Relaxed surfaces of GaAl4 (R-3m)

Miller indices refer to the conventional cell with roughly a = 2.8 Å, c = 35.1 Å. A slab's termination, or an adsorbate's site, needn't be the most stable one. Unless it was free, the lattice is the bulk crystal's, which may come from another functional.

A (0001) slab (4 Al and 1 Ga atoms), relaxed in r2SCAN with the first atom held:
5
Lattice="2.8362 0 0 -1.4181 2.4562 0 0 0 23.2425" pbc="T T F"
Al 0 0 11.648
Ga 0 0 6.891
Al 1.418 0.819 9.299
Al 0 1.637 13.965
Al 1.418 0.819 16.304

A (10-14) slab (24 Al and 6 Ga atoms), relaxed in r2SCAN with the first 10 atoms held:
30
Lattice="2.8362 0 0 0 12.108 0 0 0 27.1882" pbc="T T F"
Al 0 2.709 11.699
Al 1.418 5.168 11.859
Al 0 7.604 12.025
Al 1.418 10.063 12.185
Ga 1.418 0.664 13.124
Al 1.418 3.374 14.064
Al 0 5.832 14.224
Al 1.418 8.269 14.39
Al 0 10.727 14.549
Ga 0 1.329 15.489
Al 0 1.404 7.032
Al 1.418 3.795 7.176
Al 0 6.193 7.323
Al 1.418 8.605 7.457
Ga 1.418 11.245 7.748
Al 1.418 1.989 9.38
Al 0 4.473 9.536
Al 1.418 6.89 9.685
Al 0 9.355 9.79
Ga 0 11.968 10.459
Al 0 4.075 16.45
Al 1.418 6.53 16.601
Al 0 8.967 16.735
Al 1.418 11.44 16.906
Ga 1.418 2.052 17.849
Al 1.418 4.759 18.865
Al 0 7.246 18.968
Al 1.418 9.674 19.103
Al 0 0.003 19.291
Ga 0 2.67 20.264

A (10-17) slab (24 Al and 6 Ga atoms), relaxed in r2SCAN:
30
Lattice="2.8362 0 0 -1.4181 12.9894 0 0 0 25.8225" pbc="T T F"
Al 1.408 5.771 7.027
Ga 1.412 8.609 7.187
Al -0.01 3.319 7.286
Al 1.406 0.897 7.585
Al 1.411 11.441 7.806
Al -0.006 6.908 9.173
Al 1.412 4.431 9.486
Ga -0.006 9.665 9.51
Al -0.007 2.015 9.781
Al -0.007 12.518 10.049
Al 1.418 7.985 11.383
Al -0.002 5.532 11.662
Ga 1.418 10.773 11.795
Al 1.415 3.111 11.968
Al -0.003 0.66 12.23
Al 0.003 9.078 13.593
Al 1.421 6.628 13.854
Ga 0.001 11.955 14.027
Al 0.002 4.206 14.161
Al 1.418 1.753 14.44
Al 1.425 10.209 15.774
Al 0.007 7.723 16.041
Ga 0.006 0.073 16.313
Al 1.424 5.307 16.337
Al 0.006 2.831 16.649
Al 0.008 11.287 18.017
Al 1.43 8.841 18.237
Al 0.01 6.42 18.537
Ga 1.424 1.129 18.635
Al 1.428 3.967 18.796
